Relaxed structures: Fm-3m KBr(100) on F-43m YNiBi(100)

2 cells of KBr(100) on 2 of YNiBi(100), with [010] along [001]; the film is strained by −1.8% and −1.8% in the plane and +0.5% along its normal. The learned potential PET-MAD placed the film on the substrate, for up to three pairs of terminations. DFT then relaxed up to 6 Å on each side of the interface, with the rest of the substrate held and the rest of the film rigid, and the same atoms of each slab alone.

The interface (14 Bi, 12 Br, 12 K, 14 Ni and 14 Y atoms), relaxed in r2SCAN+rVV10:
66
Lattice="4.5449 4.5449 0 -4.5449 4.5449 0 0 0 53.76" pbc="T T F"
Ni -2.271 4.554 6.759
Bi 2.27 2.324 7.842
Bi 2.271 6.78 7.845
Y 0.021 4.552 7.986
Y 4.52 4.551 7.986
Ni 0.002 2.277 9.531
Ni 0.002 6.823 9.533
Y -2.274 2.275 11.116
Y -2.272 6.816 11.114
Bi -0.002 0.004 11.153
Bi -0.001 4.547 11.153
Ni -2.273 4.545 12.738
Ni 2.272 4.545 12.738
Y 0 0 14.345
Bi -2.272 2.272 14.345
Bi 2.272 2.272 14.345
Y 0 4.545 14.345
Ni 0 2.272 15.952
Ni 0 6.817 15.952
Bi 0 0 17.559
Y -2.272 2.272 17.559
Y 2.272 2.272 17.559
Bi 0 4.545 17.559
Ni -2.273 4.545 19.166
Ni 2.272 4.545 19.166
Y 0 0 20.773
Bi -2.272 2.272 20.773
Bi 2.272 2.272 20.773
Y 0 4.545 20.773
Ni 0 2.272 22.379
Ni 0 6.817 22.379
Y -2.262 2.267 23.985
Y 2.26 2.267 23.985
Bi -0.001 4.551 23.983
Bi -0.001 9.076 23.984
Ni -2.275 4.538 25.577
Ni 2.271 4.538 25.577
Y -0.002 4.557 27.188
Bi -2.256 6.807 27.206
Bi 2.251 6.807 27.205
Y -0.002 9.058 27.192
Ni -0.003 2.268 28.501
Br -0.006 0.209 30.391
Br -0.006 4.258 30.395
K -2.043 6.778 30.596
K 2.032 6.777 30.594
K -0.024 4.381 33.776
Br -2.238 6.713 33.835
Br 2.192 6.713 33.834
K -0.023 9.046 33.778
Br -0.024 4.428 37.088
K -2.296 6.7 37.088
K 2.249 6.7 37.088
Br -0.024 8.972 37.088
K -0.024 4.428 40.377
Br -2.296 6.7 40.377
Br 2.249 6.7 40.377
K -0.024 8.972 40.377
Br -0.018 4.433 43.654
K -2.288 6.705 43.666
K 2.257 6.705 43.666
Br -0.017 8.978 43.654
K -0.023 4.429 46.928
K -0.023 8.974 46.928
Br -2.296 6.703 46.953
Br 2.249 6.703 46.953

The strained slab of Fm-3m KBr(100) alone (12 Br and 12 K atoms), relaxed in r2SCAN+rVV10:
24
Lattice="4.5449 4.5449 0 -4.5449 4.5449 0 0 0 30.24" pbc="T T F"
Br -0.032 4.404 6.903
K -2.298 6.68 6.925
K 2.234 6.68 6.931
Br -0.028 8.959 6.894
K -0.037 4.403 10.19
Br -2.305 6.689 10.204
Br 2.238 6.678 10.204
K -0.026 8.954 10.188
Br -0.024 4.39 13.48
K -2.296 6.663 13.48
K 2.249 6.663 13.48
Br -0.024 8.935 13.48
K -0.024 4.39 16.769
Br -2.296 6.663 16.769
Br 2.249 6.663 16.769
K -0.024 8.935 16.769
Br -0.018 4.396 20.047
Br -0.018 8.941 20.047
K -2.288 6.668 20.058
K 2.257 6.668 20.058
K -0.023 4.392 23.321
Br -2.297 6.666 23.346
Br 2.248 6.666 23.346
K -0.023 8.937 23.321
